Relaxed surfaces of NbSi2 (I4/mmm)

Miller indices refer to the conventional cell with roughly a = 3.3 Å, c = 8.2 Å. A slab's termination, or an adsorbate's site, needn't be the most stable one. Unless it was free, the lattice is the bulk crystal's, which may come from another functional.

A (110) slab (4 Nb and 8 Si atoms), relaxed in r2SCAN:
12
Lattice="4.6269 0 0 -2.3135 4.1056 0 0 0 21.7204" pbc="T T F"
Nb 0 0 7.365
Si 2.313 1.367 7.469
Si 0 2.739 7.469
Nb 2.313 0 9.713
Si 0 1.351 9.681
Si 2.313 2.755 9.681
Nb 0 0 12.008
Si 2.313 1.351 12.039
Si 0 2.755 12.039
Si 0 1.367 14.251
Si 2.313 2.739 14.251
Nb 2.313 0 14.355

A (110) slab with F added as an adsorbate (1 F, 12 Nb and 24 Si atoms), relaxed in r2SCAN with the first 18 atoms held:
37
Lattice="-6.9404 4.1056 0 -6.9404 -4.1056 0 0 0 21.7204" pbc="T T F"
Nb -9.254 0 6.115
Nb -4.627 0 6.115
Nb 0 0 6.115
Si -11.567 -1.367 6.219
Si -6.94 -1.367 6.219
Si -2.313 -1.367 6.219
Si -11.567 1.367 6.219
Si -6.94 1.367 6.219
Si -2.313 1.367 6.219
Si -6.94 -2.755 8.431
Si -9.254 -1.351 8.431
Si -4.627 -1.351 8.431
Si -9.254 1.351 8.431
Si -4.627 1.351 8.431
Si -6.94 2.755 8.431
Nb -11.567 0 8.463
Nb -6.94 0 8.463
Nb -2.313 0 8.463
Si -9.253 -2.73 10.795
Si -11.577 -1.355 10.78
Si -6.929 -1.355 10.78
Nb -9.253 0 10.783
Nb -4.611 0 10.761
Nb -0.014 0 10.761
Si -11.577 1.354 10.78
Si -6.929 1.354 10.78
Si -9.253 2.73 10.795
Si -6.956 -2.716 12.98
Si -4.609 -1.391 12.98
Si -4.61 1.39 12.979
Si -6.956 2.715 12.98
Si -9.253 -1.318 13.054
Nb -11.586 -0.001 13.074
Nb -6.919 -0.001 13.074
Si -9.253 1.317 13.054
Nb -2.312 -0.001 13.342
F -2.313 -0.001 15.242
